Relaxed crystal structures

CeNiCu (C2/m), relaxed in r2SCAN:
{"group": "C2/m", "cell": {"a": 9.215, "b": 3.973, "c": 6.854, "beta": 123.26}, "sites": [["Ce", "4i", 0.0612, 0, 0.2955], ["Ni", "4i", 0.3494, 0, 0.3214], ["Cu", "4i", 0.3119, 0, 0.929]]}

Ca2Ni21B6 (Fm-3m), relaxed in r2SCAN:
{"group": "Fm-3m", "cell": {"a": 10.561}, "sites": [["Ca", "8c", 0.25, 0.25, 0.25], ["Ni", "4a", 0, 0, 0], ["Ni", "32f", 0.3877, 0.3877, 0.3877], ["Ni", "48h", 0, 0.1676, 0.1676], ["B", "24e", 0.2722, 0, 0]]}
